Relaxed structures: Fd-3m MgAl2O4(100) on R-3m Cs2O(10-14)

2 cells of MgAl2O4(100) on 2 of Cs2O(10-14), with [010] along [20-2-1]; the film is strained by +3.1% and −0.5% in the plane and −1.3% along its normal. The learned potential PET-MAD placed the film on the substrate, for up to three pairs of terminations. DFT then relaxed up to 6 Å on each side of the interface, with the rest of the substrate held and the rest of the film rigid, and the same atoms of each slab alone.

The interface (36 Al, 28 Cs, 18 Mg and 86 O atoms), relaxed in r2SCAN+rVV10:
168
Lattice="0 8.0178 0 -8.3093 0 0 0 0 51.84" pbc="T T F"
Cs -6.251 0.737 6.707
Cs -2.096 0.737 6.707
Cs -6.241 4.386 7.014
Cs -2.086 4.386 7.014
O -4.178 2.345 7.382
O -0.023 2.345 7.382
O -6.236 5.192 9.731
O -2.081 5.192 9.731
Cs -4.16 7.126 9.804
Cs -0.005 7.126 9.804
Cs -8.308 3.229 9.965
Cs -4.153 3.229 9.965
Cs -6.232 5.491 12.624
Cs -2.077 5.491 12.624
Cs -6.232 1.339 12.731
Cs -2.077 1.339 12.731
O -4.155 7.424 12.677
O 0 7.424 12.677
Cs -4.155 7.644 15.507
Cs 0 7.644 15.507
O -6.232 1.559 15.56
O -2.077 1.559 15.56
Cs -4.155 3.492 15.614
Cs 0 3.492 15.614
Cs -6.232 1.779 18.39
Cs -2.077 1.779 18.39
O -4.155 3.712 18.443
O 0 3.712 18.443
Cs -6.232 5.645 18.497
Cs -2.077 5.645 18.497
Cs -0.037 7.839 21.075
Cs -8.301 4.015 21.287
Cs -4.122 3.979 21.289
O -6.105 5.951 21.313
O -2.173 5.951 21.323
Cs -4.142 7.794 21.542
O -0.071 0.925 23.493
Cs -6.558 6.449 24.149
Cs -6.193 2.183 24.232
Cs -1.972 6.735 24.334
Cs -1.838 2.626 24.475
O -4.441 7.877 25.136
O -6.682 4.374 26.374
Al -4.007 0.674 26.575
O -2.291 0.893 26.565
O -1.488 4.946 26.843
O -5.406 1.664 27.041
Al -8.132 4.779 27.087
Mg -5.359 3.596 27.609
Mg -1.337 0.162 27.975
O -5.9 6.951 28.641
O -3.993 0.473 28.664
Al -5.994 0.828 28.673
Al -2.011 4.712 28.652
O -3.954 4.807 28.743
O -1.679 2.883 28.824
O -8.184 4.608 28.828
O -8.034 0.886 28.851
O -2.107 6.611 28.907
Al -4.1 6.706 28.957
O -6.328 2.724 29.064
Al -8.212 2.751 29.131
Mg -2.965 1.76 29.772
Mg -6.998 5.832 29.808
O -6.204 0.807 30.692
O -2.116 4.816 30.683
Al -8.124 0.668 30.838
Al -4.011 4.68 30.823
O -3.905 6.57 30.763
Al -1.924 6.691 30.801
O -1.791 0.584 30.879
O -8.039 2.566 30.904
Al -6.081 2.707 30.871
O -4.145 2.798 30.91
O -5.934 4.632 30.94
O -8.284 6.808 30.908
Mg -0.944 3.754 31.834
Mg -5.057 7.73 31.826
O -8.287 0.588 32.73
O -5.944 2.799 32.728
O -4.133 4.597 32.73
O -1.79 6.807 32.728
Al -1.922 0.691 32.821
Al -4 2.696 32.822
Al -6.077 4.7 32.821
Al -8.155 6.705 32.822
O -3.866 0.794 32.914
O -2.055 2.591 32.913
O -8.021 4.803 32.914
O -6.209 6.6 32.913
Mg -7.117 1.694 33.815
Mg -2.962 5.703 33.815
O -2.061 0.79 34.718
O -3.863 2.596 34.719
O -6.215 4.799 34.718
O -8.018 6.605 34.719
Al -4.001 0.692 34.811
Al -1.923 2.696 34.81
Al -8.156 4.701 34.811
Al -6.078 6.705 34.81
O -5.941 0.592 34.901
O -8.292 2.795 34.903
O -1.787 4.601 34.901
O -4.138 6.804 34.903
Mg -5.04 3.699 35.806
Mg -0.885 7.708 35.806
O -4.133 0.588 36.708
O -1.79 2.799 36.706
O -8.287 4.597 36.708
O -5.944 6.807 36.706
Al -6.077 0.691 36.799
Al -8.155 2.696 36.8
Al -1.922 4.7 36.799
Al -4 6.705 36.8
O -8.021 0.794 36.892
O -6.209 2.591 36.892
O -3.866 4.803 36.892
O -2.055 6.6 36.892
Mg -2.962 1.694 37.793
Mg -7.117 5.703 37.793
O -6.215 0.79 38.696
O -8.018 2.596 38.698
O -2.061 4.799 38.696
O -3.863 6.605 38.698
Al -8.156 0.692 38.789
Al -6.078 2.696 38.788
Al -4.001 4.701 38.789
Al -1.923 6.705 38.788
O -1.787 0.592 38.88
O -4.138 2.795 38.881
O -5.941 4.601 38.88
O -8.292 6.804 38.881
Mg -0.927 3.658 39.774
Mg -5.082 7.667 39.774
O -8.291 0.593 40.7
O -5.948 2.8 40.674
O -4.136 4.602 40.7
O -1.793 6.808 40.674
O -3.819 0.719 40.788
Al -1.889 0.691 40.795
Al -4.008 2.677 40.759
O -7.973 4.728 40.788
Al -6.043 4.7 40.795
Al -8.162 6.686 40.759
O -2.078 2.569 40.914
O -6.232 6.578 40.914
Mg -7.207 1.806 41.785
Mg -3.052 5.815 41.785
Al -4.009 0.593 42.59
O -3.953 2.479 42.589
Al -8.163 4.602 42.59
O -8.108 6.488 42.589
O -5.9 0.698 42.8
O -2.095 0.748 42.834
O -1.746 4.707 42.8
O -6.249 4.757 42.834
Al -2.05 2.702 42.895
O -0.146 2.831 42.94
Al -6.205 6.711 42.895
O -4.301 6.84 42.94
Mg -4.884 3.485 44.012
Mg -0.729 7.494 44.012
Al -6.319 0.928 44.533
Al -2.164 4.937 44.533
O -2.879 3.402 44.623
O -7.034 7.411 44.623
O -5.88 2.381 45.164
O -1.725 6.39 45.164

The strained slab of Fd-3m MgAl2O4(100) alone (36 Al, 18 Mg and 72 O atoms), relaxed in r2SCAN+rVV10:
126
Lattice="0 8.0178 0 -8.3093 0 0 0 0 32" pbc="T T F"
O -2.37 0.541 6.634
O -6.525 4.551 6.634
Al -3.841 0.934 7.249
O -5.402 1.59 7.17
Al -7.996 4.943 7.249
O -1.248 5.598 7.17
Mg -5.351 3.6 7.753
Mg -1.197 7.608 7.753
Al -6.101 0.815 8.883
O -1.726 2.968 8.866
Al -1.946 4.824 8.883
O -5.881 6.977 8.866
O -4.02 0.568 8.996
O -8.086 0.832 8.955
O -8.175 4.577 8.996
O -3.931 4.841 8.955
Al -8.253 2.719 9.217
O -6.337 2.681 9.205
Al -4.098 6.728 9.217
O -2.183 6.69 9.205
Mg -2.848 1.803 9.999
Mg -7.003 5.812 9.999
O -6.259 0.811 10.883
O -2.105 4.82 10.883
Al -8.167 0.662 11.008
O -8.093 2.556 11.014
Al -6.1 2.704 11.033
Al -4.013 4.671 11.008
O -3.938 6.565 11.014
Al -1.946 6.713 11.033
O -1.793 0.601 11.123
O -4.141 2.793 11.097
O -5.948 4.61 11.123
O -8.296 6.802 11.097
Mg -0.935 3.746 12.024
Mg -5.09 7.755 12.024
O -8.297 0.588 12.922
O -5.954 2.799 12.921
O -4.142 4.597 12.922
O -1.799 6.808 12.921
Al -1.932 0.692 13.013
Al -4.01 2.696 13.015
Al -6.087 4.7 13.013
Al -8.165 6.705 13.015
O -3.876 0.794 13.107
O -2.064 2.592 13.106
O -8.031 4.803 13.107
O -6.219 6.601 13.106
Mg -7.126 1.695 14.008
Mg -2.971 5.704 14.008
O -2.07 0.79 14.91
O -3.873 2.597 14.912
O -6.225 4.799 14.91
O -8.028 6.606 14.912
Al -4.011 0.692 15.004
Al -1.933 2.696 15.002
Al -8.166 4.701 15.004
Al -6.087 6.705 15.002
O -5.951 0.592 15.094
O -8.302 2.795 15.096
O -1.796 4.601 15.094
O -4.147 6.804 15.096
Mg -5.049 3.699 15.999
Mg -0.894 7.708 15.999
O -4.142 0.588 16.901
O -1.799 2.799 16.899
O -8.297 4.597 16.901
O -5.954 6.808 16.899
Al -6.087 0.692 16.992
Al -8.165 2.696 16.993
Al -1.932 4.7 16.992
Al -4.01 6.705 16.993
O -8.031 0.794 17.085
O -6.219 2.592 17.084
O -3.876 4.803 17.085
O -2.064 6.601 17.084
Mg -2.971 1.695 17.986
Mg -7.126 5.704 17.986
O -6.225 0.79 18.889
O -8.028 2.597 18.891
O -2.07 4.799 18.889
O -3.873 6.606 18.891
Al -8.166 0.692 18.982
Al -6.087 2.696 18.981
Al -4.011 4.701 18.982
Al -1.933 6.705 18.981
O -1.796 0.592 19.073
O -4.147 2.795 19.074
O -5.951 4.601 19.073
O -8.302 6.804 19.074
Mg -0.937 3.658 19.966
Mg -5.091 7.667 19.966
O -8.3 0.593 20.893
O -5.958 2.8 20.867
O -4.146 4.602 20.893
O -1.803 6.809 20.867
O -3.828 0.719 20.981
Al -1.899 0.691 20.988
Al -4.017 2.677 20.952
O -7.983 4.728 20.981
Al -6.053 4.7 20.988
Al -8.172 6.686 20.952
O -2.087 2.569 21.107
O -6.242 6.578 21.107
Mg -7.216 1.806 21.977
Mg -3.062 5.815 21.977
Al -4.018 0.593 22.782
O -3.963 2.479 22.782
Al -8.173 4.602 22.782
O -8.118 6.488 22.782
O -5.91 0.698 22.993
O -2.104 0.749 23.026
O -1.755 4.707 22.993
O -6.259 4.757 23.026
Al -2.06 2.702 23.087
O -0.156 2.832 23.132
Al -6.215 6.711 23.087
O -4.311 6.84 23.132
Mg -4.894 3.485 24.205
Mg -0.739 7.494 24.205
Al -6.329 0.928 24.726
Al -2.174 4.937 24.726
O -2.889 3.403 24.816
O -7.043 7.412 24.816
O -5.889 2.381 25.357
O -1.735 6.39 25.357
